Relaxed structures: Cmcm ScGe2(010) on Imma Zn2SnO4(001) [spinel (100)]

5 cells of ScGe2(010) on 2 of Zn2SnO4(001), with [201] along [110]; the film is strained by +2.4% and −0.2% in the plane and −0.9% along its normal. The learned potential PET-MAD placed the film on the substrate, for up to three pairs of terminations. DFT then relaxed up to 6 Å on each side of the interface, with the rest of the substrate held and the rest of the film rigid, and the same atoms of each slab alone.

The interface (40 Ge, 96 O, 20 Sc, 24 Sn and 48 Zn atoms), relaxed in r2SCAN+rVV10:
228
Lattice="5.9844 6.236 0 -5.9844 6.236 0 0 0 53.76" pbc="T T F"
Zn -3.006 4.676 7.427
Zn 2.978 4.676 7.427
O -0.004 0.123 7.676
O -0.002 2.992 7.677
O -0.004 6.359 7.676
O -0.002 9.228 7.677
Zn -1.316 1.558 7.812
Zn 1.309 1.557 7.819
Zn -1.316 7.794 7.812
Zn 1.309 7.793 7.819
O -2.995 6.438 7.866
O 2.989 6.438 7.866
O -2.995 9.149 7.864
O 2.989 9.149 7.864
Zn -0.003 4.676 8.542
Zn -0.003 10.912 8.542
O -4.354 4.675 9.902
O -1.631 4.677 9.905
O 1.63 4.675 9.902
O 4.353 4.677 9.905
Sn -2.993 6.254 9.976
Sn 2.992 6.254 9.976
O -4.377 7.794 9.978
O -1.608 7.794 9.979
O 1.607 7.794 9.978
O 4.376 7.794 9.979
Sn -2.992 9.334 9.975
Sn 2.992 9.334 9.975
Zn 0.001 1.558 11.176
Zn 0.001 7.794 11.176
O -2.993 3.232 12.008
O 2.992 3.232 12.008
O -2.993 6.123 12.008
O 2.992 6.123 12.008
Zn -4.488 4.677 12.103
Zn -1.496 4.677 12.103
Zn 1.496 4.677 12.103
Zn 4.488 4.677 12.103
O 0 3.224 12.229
O 0 6.13 12.229
O 0 9.46 12.229
O 0 12.366 12.229
Zn -2.992 7.795 13.046
Zn 2.992 7.795 13.046
Sn 0 0 14.268
O -1.399 1.559 14.273
O 1.399 1.559 14.273
Sn 0 3.118 14.268
O -1.399 4.677 14.262
O 1.399 4.677 14.262
Sn 0 6.236 14.268
O -1.399 7.795 14.273
O 1.399 7.795 14.273
Sn 0 9.354 14.268
O -1.399 10.913 14.262
O 1.399 10.913 14.262
Zn -2.992 4.677 15.489
Zn 2.992 4.677 15.489
O 0 0.106 16.305
O 0 3.013 16.305
O 0 6.341 16.305
O 0 9.248 16.305
Zn -1.496 1.559 16.432
Zn 1.496 1.559 16.432
Zn -1.496 7.795 16.432
Zn 1.496 7.795 16.432
O -2.992 6.341 16.559
O 2.992 6.341 16.559
O -2.992 9.248 16.559
O 2.992 9.248 16.559
Zn 0 4.677 17.375
Zn 0 10.913 17.375
Sn -2.992 3.118 18.597
Sn 2.992 3.118 18.597
O -4.391 4.677 18.603
O -1.593 4.677 18.603
O 1.593 4.677 18.603
O 4.391 4.677 18.603
Sn -2.992 6.236 18.597
Sn 2.992 6.236 18.597
O -4.391 7.795 18.591
O -1.593 7.795 18.591
O 1.593 7.795 18.591
O 4.391 7.795 18.591
Zn 0 1.559 19.819
Zn 0 7.795 19.819
O -2.992 3.224 20.635
O 2.992 3.224 20.635
O -2.992 6.13 20.635
O 2.992 6.13 20.635
Zn -4.488 4.677 20.762
Zn -1.496 4.677 20.762
Zn 1.496 4.677 20.762
Zn 4.488 4.677 20.762
O 0 3.224 20.889
O 0 6.13 20.889
O 0 9.46 20.889
O 0 12.366 20.889
Zn -2.992 7.795 21.705
Zn 2.992 7.795 21.705
Sn 0 0 22.927
O -1.399 1.559 22.933
O 1.399 1.559 22.933
Sn 0 3.118 22.927
O -1.399 4.677 22.921
O 1.399 4.677 22.921
Sn 0 6.236 22.927
O -1.399 7.795 22.933
O 1.399 7.795 22.933
Sn 0 9.354 22.927
O -1.399 10.913 22.921
O 1.399 10.913 22.921
Zn -2.992 4.677 24.149
Zn 2.992 4.677 24.149
O 0 0.106 24.965
O 0 3.013 24.965
O 0 6.341 24.965
O 0 9.248 24.965
Zn -1.496 1.559 25.092
Zn 1.496 1.559 25.092
Zn -1.496 7.795 25.092
Zn 1.496 7.795 25.092
O -2.992 6.341 25.219
O 2.992 6.341 25.219
O -2.992 9.248 25.219
O 2.992 9.248 25.219
Zn 0 4.677 26.035
Zn 0 10.913 26.035
Sn -2.963 3.154 27.245
O 4.384 4.679 27.197
Sn 2.958 6.229 27.211
Sn 2.985 3.112 27.261
O -4.393 4.694 27.268
O -1.579 4.714 27.265
O 1.582 4.665 27.26
Sn -2.988 6.248 27.267
O -4.402 7.792 27.271
O -1.592 7.793 27.252
O 1.612 7.828 27.259
O 4.389 7.806 27.301
Zn 0.015 7.837 28.474
Zn 0.042 1.632 28.553
O 3.051 6.054 29.204
O 3.013 3.193 29.289
O -2.942 3.32 29.274
O -3.023 6.101 29.328
Zn -1.419 10.989 29.251
Zn 1.436 10.916 29.387
Zn 1.554 4.619 29.491
Zn -1.443 4.772 29.485
O -0.028 9.561 29.531
O 0.061 6.175 29.564
O -0.005 12.42 29.648
O -0.019 3.302 29.673
Zn 3.424 7.758 29.989
Zn -3.072 7.646 30.536
O 1.986 7.787 31.253
Sn -0.938 9.143 31.409
O -1.414 1.679 31.642
Sn 0.478 6.573 31.567
O 1.491 4.755 31.653
O 4.236 4.824 31.715
O 1.511 1.965 31.771
Sn 0.007 3.231 31.757
Sn 5.812 6.212 31.769
O -1.698 4.312 31.934
O 0.818 9.877 32.342
O -2.712 6.633 32.399
Sc 2.775 9.147 32.424
Sc 2.881 4.812 33.322
Sc -1.404 5.764 33.486
Sc -4.152 7.221 33.572
Sc 0.313 9.863 34.259
Ge 1.632 7.255 34.509
Ge 0.299 3.497 34.569
Ge -2.052 8.651 34.589
Ge 5.099 6.121 34.722
Ge -3.349 4.697 34.863
Ge 2.097 2.936 36.218
Ge -0.259 7.846 36.184
Ge -1.436 4.128 36.302
Ge 3.304 6.661 36.339
Ge -5.093 5.443 36.462
Sc 0.911 5.425 36.85
Sc -0.265 1.677 36.902
Sc -2.642 6.668 36.92
Sc 2.132 9.104 36.965
Sc -1.511 10.386 36.959
Ge -2.075 2.288 39.102
Ge 0.321 3.537 39.07
Ge -3.27 4.784 39.07
Ge 2.712 4.782 39.102
Ge -0.878 6.029 39.102
Ge 5.108 6.031 39.07
Ge -4.469 7.276 39.102
Ge 1.518 7.278 39.07
Ge -2.073 8.525 39.07
Ge 0.319 9.771 39.102
Sc 2.111 2.913 41.282
Sc -1.48 4.16 41.282
Sc -5.071 5.407 41.282
Sc 3.308 6.654 41.282
Sc -0.283 7.902 41.282
Ge -0.283 1.666 41.949
Ge 0.914 5.408 41.949
Ge -2.676 6.655 41.949
Ge 2.111 9.149 41.949
Ge -1.48 10.397 41.949
Ge -2.078 2.289 43.681
Ge 2.71 4.783 43.681
Ge -0.881 6.031 43.681
Ge -4.471 7.278 43.681
Ge 0.316 9.772 43.681
Sc 0.315 3.536 44.21
Sc -3.276 4.784 44.21
Sc 5.102 6.031 44.21
Sc 1.511 7.278 44.21
Sc -2.079 8.525 44.21
Ge -0.275 1.67 46.459
Ge 2.109 2.917 46.465
Ge -1.482 4.165 46.465
Ge -5.073 5.412 46.465
Ge 0.922 5.412 46.459
Ge -2.669 6.659 46.459
Ge 3.306 6.659 46.465
Ge -0.285 7.906 46.465
Ge 2.119 9.153 46.459
Ge -1.472 10.401 46.459

The strained slab of Cmcm ScGe2(010) alone (40 Ge and 20 Sc atoms), relaxed in r2SCAN+rVV10:
60
Lattice="5.9844 6.236 0 -5.9844 6.236 0 0 0 25.6" pbc="T T F"
Sc -1.976 2.381 6.702
Sc 2.812 4.875 6.702
Sc -0.779 6.122 6.702
Sc -4.37 7.369 6.702
Sc 0.418 9.864 6.702
Ge 0.418 3.628 6.951
Ge -3.173 4.875 6.951
Ge 5.205 6.122 6.952
Ge 1.615 7.369 6.952
Ge -1.976 8.617 6.952
Ge 2.213 3.004 8.803
Ge -1.377 4.251 8.803
Ge -4.968 5.498 8.803
Ge 3.41 6.746 8.803
Ge -0.18 7.993 8.803
Sc -0.18 1.757 9.403
Sc 1.016 5.498 9.403
Sc -2.574 6.746 9.403
Sc 2.213 9.24 9.403
Sc -1.377 10.487 9.403
Ge -1.974 2.379 11.583
Ge 0.422 3.628 11.551
Ge -3.169 4.875 11.551
Ge 2.813 4.873 11.583
Ge -0.778 6.121 11.583
Ge 5.209 6.123 11.551
Ge -4.368 7.368 11.583
Ge 1.618 7.37 11.551
Ge -1.972 8.617 11.551
Ge 0.419 9.862 11.583
Sc 2.212 3.004 13.763
Sc -1.379 4.251 13.763
Sc -4.97 5.498 13.763
Sc 3.409 6.746 13.763
Sc -0.182 7.993 13.763
Ge -0.182 1.758 14.43
Ge 1.015 5.499 14.43
Ge -2.576 6.747 14.43
Ge 2.212 9.241 14.43
Ge -1.379 10.488 14.43
Ge -1.977 2.38 16.162
Ge 2.811 4.875 16.162
Ge -0.78 6.122 16.162
Ge -4.37 7.369 16.162
Ge 0.417 9.864 16.162
Sc 0.415 3.628 16.691
Sc -3.175 4.875 16.691
Sc 5.203 6.122 16.691
Sc 1.612 7.369 16.691
Sc -1.978 8.617 16.691
Ge -0.174 1.762 18.94
Ge 2.209 3.009 18.946
Ge -1.381 4.256 18.946
Ge -4.972 5.503 18.946
Ge 1.023 5.503 18.94
Ge -2.568 6.751 18.94
Ge 3.406 6.75 18.946
Ge -0.184 7.998 18.946
Ge 2.22 9.245 18.94
Ge -1.371 10.492 18.94

The interface (40 Ge, 96 O, 20 Sc, 24 Sn and 48 Zn atoms), relaxed in r2SCAN+rVV10:
228
Lattice="5.9844 6.236 0 -5.9844 6.236 0 0 0 51.84" pbc="T T F"
O -1.321 1.557 6.624
O 1.316 1.557 6.625
O -1.34 4.676 6.559
O 1.336 4.676 6.562
O -1.321 7.793 6.624
O 1.316 7.793 6.625
O -1.34 10.912 6.559
O 1.336 10.912 6.562
Sn -0.002 3.121 6.772
Sn -0.002 6.23 6.771
Sn -0.002 9.357 6.772
Sn -0.001 12.466 6.771
Zn -2.993 4.674 7.74
Zn 2.992 4.674 7.74
O -0.005 0.104 8.778
O -0.004 3.012 8.778
O -0.005 6.34 8.778
Zn -4.465 7.793 8.771
Zn -1.53 7.794 8.766
Zn 1.52 7.793 8.771
Zn 4.455 7.794 8.766
O -0.004 9.248 8.778
O -2.996 6.318 8.892
O 2.989 6.318 8.892
O -2.996 9.268 8.894
O 2.988 9.268 8.894
Zn 0 4.676 9.804
Zn -0.001 10.912 9.804
Sn -2.992 3.117 10.944
Sn -2.993 6.235 10.944
Sn 2.992 6.235 10.944
O -4.384 7.794 10.938
O -1.602 7.793 10.94
O 1.601 7.794 10.938
O 4.383 7.793 10.94
Sn -2.992 9.353 10.944
O -4.382 4.675 10.984
O -1.604 4.677 10.984
O 1.602 4.675 10.984
O 4.38 4.677 10.984
Zn 0 1.559 12.167
Zn 0 7.795 12.167
O -2.992 3.224 12.984
O 2.992 3.224 12.984
O -2.992 6.13 12.984
O 2.992 6.13 12.984
Zn -4.488 4.677 13.11
Zn -1.496 4.677 13.11
Zn 1.496 4.677 13.11
Zn 4.488 4.677 13.11
O 0 3.224 13.237
O 0 6.13 13.237
O 0 9.46 13.237
O 0 12.366 13.237
Zn -2.992 7.795 14.053
Zn 2.992 7.795 14.053
Sn 0 0 15.275
O -1.399 1.559 15.281
O 1.399 1.559 15.281
Sn 0 3.118 15.275
O -1.399 4.677 15.27
O 1.399 4.677 15.27
Sn 0 6.236 15.275
O -1.399 7.795 15.281
O 1.399 7.795 15.281
Sn 0 9.354 15.275
O -1.399 10.913 15.27
O 1.399 10.913 15.27
Zn -2.992 4.677 16.497
Zn 2.992 4.677 16.497
O 0 0.106 17.313
O 0 3.013 17.313
O 0 6.341 17.313
O 0 9.248 17.313
Zn -1.496 1.559 17.44
Zn 1.496 1.559 17.44
Zn -1.496 7.795 17.44
Zn 1.496 7.795 17.44
O -2.992 6.341 17.567
O 2.992 6.341 17.567
O -2.992 9.248 17.567
O 2.992 9.248 17.567
Zn 0 4.677 18.383
Zn 0 10.913 18.383
Sn -2.992 3.118 19.605
Sn 2.992 3.118 19.605
O -4.391 4.677 19.611
O -1.593 4.677 19.611
O 1.593 4.677 19.611
O 4.391 4.677 19.611
Sn -2.992 6.236 19.605
Sn 2.992 6.236 19.605
O -4.391 7.795 19.599
O -1.593 7.795 19.599
O 1.593 7.795 19.599
O 4.391 7.795 19.599
Zn 0 1.559 20.827
Zn 0 7.795 20.827
O -2.992 3.224 21.643
O 2.992 3.224 21.643
O -2.992 6.13 21.643
O 2.992 6.13 21.643
Zn -4.488 4.677 21.77
Zn -1.496 4.677 21.77
Zn 1.496 4.677 21.77
Zn 4.488 4.677 21.77
O 0 3.224 21.897
O 0 6.13 21.897
O 0 9.46 21.897
O 0 12.366 21.897
Zn -2.992 7.795 22.713
Zn 2.992 7.795 22.713
Sn 0 0 23.935
O -1.399 1.559 23.941
O 1.399 1.559 23.941
Sn 0 3.118 23.935
O -1.399 4.677 23.929
O 1.399 4.677 23.929
Sn 0 6.236 23.935
O -1.399 7.795 23.941
O 1.399 7.795 23.941
Sn 0 9.354 23.935
O -1.399 10.913 23.929
O 1.399 10.913 23.929
Zn -2.992 4.677 25.157
Zn 2.992 4.677 25.157
O 0.011 0.144 25.973
Zn -1.503 1.612 26.039
O 0.013 3.016 25.984
O -0.021 6.322 25.983
O -0.018 9.232 25.976
O 2.977 6.387 26.102
Zn -1.525 7.713 26.109
Zn -4.447 7.795 26.115
Zn 1.446 7.806 26.067
O 2.944 9.263 26.204
O -2.934 9.22 26.27
O -3.02 6.298 26.376
Zn 0.045 10.93 26.967
Zn -0.032 4.668 27.052
Sn 2.99 6.234 28.087
O 1.655 4.62 28.204
O 4.456 4.75 28.197
O 4.34 7.871 28.163
Sn 2.873 9.366 28.215
O 1.536 7.738 28.257
Sn -2.802 9.352 28.308
O -4.476 4.676 28.361
O -1.62 4.656 28.388
O -1.559 7.673 28.41
O -4.332 7.87 28.376
Sn -3.063 6.215 28.466
Zn -0.068 1.914 29.279
Zn 0.013 7.402 29.637
O 3.026 6.11 30.088
Zn 1.61 4.786 30.245
O -3.046 3.232 30.262
Zn 4.909 5.296 30.299
Zn -1.373 4.389 30.425
O -2.773 9.398 30.382
Zn 1.037 10.434 30.541
O -3.303 6.216 30.596
O 0.427 3.296 30.7
O -0.041 5.795 30.831
O -0.619 0.925 30.883
Zn 3.419 7.739 31.132
Zn -4.124 8.101 31.134
O 0.255 8.608 31.161
Sc -1.478 9.377 32.031
Sc 0.314 4.676 32.628
Sc -3.149 5.862 32.637
Sc 1.399 8.335 32.847
Sc -0.619 0.814 32.875
Ge -2.016 3.322 33.233
Ge 2.845 5.764 33.185
Ge 0.49 10.849 33.469
Ge 1.815 2.132 33.553
Ge -0.902 7.061 33.606
Ge -0.196 2.736 35.002
Ge 1.089 6.409 35.008
Ge -3.686 3.954 35.106
Ge 4.568 5.19 35.099
Ge -2.56 7.686 35.397
Sc -4.971 6.438 35.745
Sc 3.419 7.683 35.747
Sc 2.218 3.955 35.766
Sc -1.316 5.181 35.788
Sc -0.147 8.957 35.758
Ge -0.746 0.836 37.945
Ge 1.65 2.085 37.913
Ge -1.94 3.332 37.913
Ge 0.451 4.577 37.945
Ge -3.14 5.824 37.945
Ge 2.847 5.826 37.913
Ge -0.744 7.074 37.913
Ge 1.648 8.319 37.945
Ge -1.943 9.566 37.945
Ge 0.453 10.815 37.913
Sc -0.15 2.708 40.125
Sc -3.741 3.955 40.125
Sc 4.637 5.202 40.125
Sc 1.046 6.449 40.125
Sc -2.544 7.697 40.125
Ge 2.244 3.956 40.792
Ge -1.347 5.203 40.792
Ge -4.938 6.45 40.792
Ge 3.44 7.698 40.792
Ge -0.15 8.945 40.792
Ge -0.748 0.837 42.524
Ge 0.449 4.579 42.524
Ge -3.142 5.826 42.524
Ge 1.646 8.32 42.524
Ge -1.945 9.567 42.524
Sc 1.644 2.084 43.053
Sc -1.947 3.332 43.053
Sc 2.841 5.826 43.053
Sc -0.75 7.073 43.053
Sc 0.447 10.815 43.053
Ge -0.153 2.713 45.309
Ge -3.743 3.96 45.309
Ge 2.251 3.96 45.303
Ge -1.339 5.207 45.303
Ge 4.635 5.207 45.309
Ge -4.93 6.454 45.303
Ge 1.044 6.454 45.309
Ge -2.546 7.701 45.309
Ge 3.448 7.702 45.303
Ge -0.143 8.949 45.303

The interface (40 Ge, 96 O, 20 Sc, 24 Sn and 48 Zn atoms), relaxed in r2SCAN+rVV10:
228
Lattice="5.9844 6.236 0 -5.9844 6.236 0 0 0 51.84" pbc="T T F"
O -1.34 4.676 6.509
O 1.336 4.676 6.512
O -1.34 10.912 6.509
O 1.336 10.912 6.512
O -1.321 1.557 6.574
O 1.316 1.557 6.575
O -1.321 7.793 6.574
O 1.316 7.793 6.575
Sn -0.002 3.121 6.721
Sn -0.002 6.23 6.721
Sn -0.002 9.357 6.721
Sn -0.001 12.466 6.721
Zn -2.993 4.674 7.689
Zn 2.992 4.674 7.689
O -0.005 0.104 8.727
O -0.004 3.012 8.728
O -0.005 6.34 8.727
Zn -4.465 7.793 8.72
Zn -1.53 7.794 8.716
Zn 1.52 7.793 8.72
Zn 4.455 7.794 8.716
O -0.004 9.248 8.728
O -2.996 6.318 8.842
O 2.989 6.318 8.842
O -2.996 9.268 8.843
O 2.988 9.268 8.843
Zn 0 4.676 9.754
Zn -0.001 10.912 9.754
Sn -2.992 3.117 10.893
O -4.382 4.675 10.934
O -1.604 4.677 10.933
O 1.602 4.675 10.934
O 4.38 4.677 10.933
Sn -2.993 6.235 10.893
Sn 2.992 6.235 10.893
O -4.384 7.794 10.888
O -1.602 7.793 10.889
O 1.601 7.794 10.888
O 4.383 7.793 10.889
Sn -2.992 9.353 10.893
Zn 0 1.559 12.117
Zn 0 7.795 12.117
O -2.992 3.224 12.933
O 2.992 3.224 12.933
O -2.992 6.13 12.933
O 2.992 6.13 12.933
Zn -4.488 4.677 13.06
Zn -1.496 4.677 13.06
Zn 1.496 4.677 13.06
Zn 4.488 4.677 13.06
O 0 3.224 13.187
O 0 6.13 13.187
O 0 9.46 13.187
O 0 12.366 13.187
Zn -2.992 7.795 14.003
Zn 2.992 7.795 14.003
Sn 0 0 15.225
O -1.399 1.559 15.231
O 1.399 1.559 15.231
Sn 0 3.118 15.225
O -1.399 4.677 15.219
O 1.399 4.677 15.219
Sn 0 6.236 15.225
O -1.399 7.795 15.231
O 1.399 7.795 15.231
Sn 0 9.354 15.225
O -1.399 10.913 15.219
O 1.399 10.913 15.219
Zn -2.992 4.677 16.447
Zn 2.992 4.677 16.447
O 0 0.106 17.263
O 0 3.013 17.263
O 0 6.341 17.263
O 0 9.248 17.263
Zn -1.496 1.559 17.39
Zn 1.496 1.559 17.39
Zn -1.496 7.795 17.39
Zn 1.496 7.795 17.39
O -2.992 6.341 17.517
O 2.992 6.341 17.517
O -2.992 9.248 17.517
O 2.992 9.248 17.517
Zn 0 4.677 18.333
Zn 0 10.913 18.333
O -4.391 7.795 19.549
O -1.593 7.795 19.549
O 1.593 7.795 19.549
O 4.391 7.795 19.549
Sn -2.992 3.118 19.555
Sn 2.992 3.118 19.555
O -4.391 4.677 19.56
O -1.593 4.677 19.56
O 1.593 4.677 19.56
O 4.391 4.677 19.56
Sn -2.992 6.236 19.555
Sn 2.992 6.236 19.555
Zn 0 1.559 20.777
Zn 0 7.795 20.777
O -2.992 3.224 21.593
O 2.992 3.224 21.593
O -2.992 6.13 21.593
O 2.992 6.13 21.593
Zn -4.488 4.677 21.72
Zn -1.496 4.677 21.72
Zn 1.496 4.677 21.72
Zn 4.488 4.677 21.72
O 0 3.224 21.846
O 0 6.13 21.846
O 0 9.46 21.846
O 0 12.366 21.846
Zn -2.992 7.795 22.663
Zn 2.992 7.795 22.663
Sn 0 0 23.884
O -1.399 1.559 23.89
O 1.399 1.559 23.89
Sn 0 3.118 23.884
O -1.399 4.677 23.879
O 1.399 4.677 23.879
Sn 0 6.236 23.884
O -1.399 7.795 23.89
O 1.399 7.795 23.89
Sn 0 9.354 23.884
O -1.399 10.913 23.879
O 1.399 10.913 23.879
Zn -2.992 4.677 25.106
Zn 2.992 4.677 25.106
O 0.001 0.105 25.921
O 0 3.013 25.921
O 0 6.342 25.92
O 0.001 9.249 25.92
Zn -1.478 1.557 26.057
Zn 1.479 1.562 26.057
Zn -1.48 7.806 26.055
Zn 1.481 7.785 26.056
O 2.999 6.346 26.173
O -2.989 6.356 26.155
O -2.997 9.244 26.173
O 2.99 9.234 26.155
Zn 0.006 4.678 26.994
Zn -0.004 10.913 26.994
Sn 2.977 3.126 28.194
O -4.408 4.683 28.22
O -1.575 4.672 28.22
O 1.576 4.689 28.241
O 4.411 4.667 28.242
Sn -2.982 6.231 28.169
Sn 3.011 6.23 28.194
O -1.575 7.803 28.246
O 1.577 7.788 28.245
Sn 2.984 9.36 28.169
O -4.411 7.796 28.251
O 4.414 7.795 28.252
Zn 0.002 1.559 29.609
Zn 0.002 7.796 29.574
O -2.962 3.246 30.163
O 3.028 3.251 30.2
O -3.021 6.109 30.163
O 2.956 6.106 30.201
Zn -1.485 4.603 30.437
Zn -4.5 4.753 30.432
Zn 1.467 4.765 30.441
Zn -1.469 10.827 30.451
O 0.116 3.267 30.756
O -0.136 6.133 30.772
O 0.14 9.457 30.773
O -0.112 12.324 30.758
Zn -2.955 7.776 31.133
Zn 2.966 7.816 31.135
Ge 0.541 3.285 32.685
Ge -0.536 6.106 32.682
Ge 5.452 6.066 32.69
Ge 0.551 9.477 32.68
Ge -2.986 4.679 32.931
Ge 3.006 4.678 33.088
Ge -1.73 2.055 33.208
Ge 1.819 7.151 33.219
Ge -4.242 7.295 33.207
Ge -1.806 8.431 33.217
Sc -1.217 4.058 35.047
Sc -4.756 5.294 35.046
Sc 0.006 7.794 35.188
Sc 2.443 2.818 35.259
Sc 3.554 6.537 35.263
Ge 0.007 1.559 35.832
Ge 1.176 5.274 35.868
Ge -2.383 6.518 35.897
Ge 2.395 9.071 35.897
Ge -1.164 10.315 35.867
Ge -1.789 2.182 37.554
Ge 2.998 4.676 37.554
Ge -0.593 5.923 37.554
Ge -4.183 7.171 37.554
Ge 0.604 9.665 37.554
Sc 0.605 3.431 38.223
Sc -2.986 4.678 38.223
Sc 5.392 5.925 38.223
Sc 1.801 7.172 38.223
Sc -1.789 8.419 38.223
Ge 0.011 1.558 40.402
Ge 2.402 2.804 40.435
Ge -1.188 4.051 40.435
Ge -4.779 5.298 40.435
Ge 1.208 5.3 40.402
Ge -2.383 6.547 40.402
Ge 3.599 6.545 40.435
Ge 0.008 7.792 40.435
Ge 2.405 9.041 40.402
Ge -1.186 10.289 40.402
Sc -1.793 2.176 42.578
Sc 2.994 4.67 42.578
Sc -0.596 5.918 42.578
Sc -4.187 7.165 42.578
Sc 0.6 9.659 42.578
Ge 0.601 3.425 43.298
Ge -2.99 4.672 43.298
Ge 5.388 5.919 43.298
Ge 1.798 7.166 43.298
Ge -1.793 8.414 43.298
Ge 2.394 2.805 45.138
Ge -1.197 4.053 45.138
Ge -4.787 5.3 45.138
Ge 3.591 6.547 45.138
Ge 0 7.794 45.138
Sc 0.001 1.558 45.326
Sc 1.198 5.3 45.326
Sc -2.393 6.547 45.326
Sc 2.395 9.041 45.326
Sc -1.196 10.289 45.326

The strained slab of Cmcm ScGe2(010) alone (40 Ge and 20 Sc atoms), relaxed in r2SCAN+rVV10:
60
Lattice="5.9844 6.236 0 -5.9844 6.236 0 0 0 25.6" pbc="T T F"
Ge -1.791 2.171 6.692
Ge 0.621 3.422 6.7
Ge -2.994 4.684 6.7
Ge 3.001 4.68 6.711
Ge -0.585 5.944 6.694
Ge 5.386 5.932 6.719
Ge -4.18 7.177 6.696
Ge 1.807 7.171 6.724
Ge -1.776 8.41 6.719
Ge 0.607 9.675 6.71
Sc -1.186 4.056 8.835
Sc 2.408 2.808 8.858
Sc -4.78 5.306 8.858
Sc 3.6 6.549 8.868
Sc 0.013 7.8 8.866
Ge 0.01 1.564 9.446
Ge 1.206 5.302 9.448
Ge -2.382 6.55 9.445
Ge 2.406 9.048 9.448
Ge -1.186 10.293 9.451
Ge -1.785 2.186 11.173
Ge 3.003 4.68 11.173
Ge -0.588 5.927 11.173
Ge -4.178 7.174 11.173
Ge 0.609 9.669 11.173
Sc 0.609 3.434 11.841
Sc -2.982 4.681 11.841
Sc 5.397 5.929 11.841
Sc 1.806 7.176 11.841
Sc -1.785 8.423 11.841
Ge 0.015 1.562 14.021
Ge 1.212 5.304 14.021
Ge -2.378 6.551 14.021
Ge 2.409 9.045 14.021
Ge -1.181 10.292 14.021
Ge 2.407 2.807 14.053
Ge -1.184 4.054 14.053
Ge -4.774 5.302 14.053
Ge 3.604 6.549 14.053
Ge 0.013 7.796 14.053
Sc -1.789 2.179 16.196
Sc 2.999 4.674 16.196
Sc -0.592 5.921 16.196
Sc -4.182 7.168 16.196
Sc 0.605 9.663 16.196
Ge 0.606 3.428 16.917
Ge -2.985 4.676 16.917
Ge 5.393 5.923 16.917
Ge 1.802 7.17 16.917
Ge -1.788 8.417 16.917
Ge 2.399 2.809 18.756
Ge -1.192 4.056 18.756
Ge -4.783 5.303 18.756
Ge 3.596 6.551 18.756
Ge 0.005 7.798 18.756
Sc 0.006 1.562 18.944
Sc 1.202 5.303 18.944
Sc -2.388 6.551 18.944
Sc 2.399 9.045 18.944
Sc -1.191 10.292 18.944
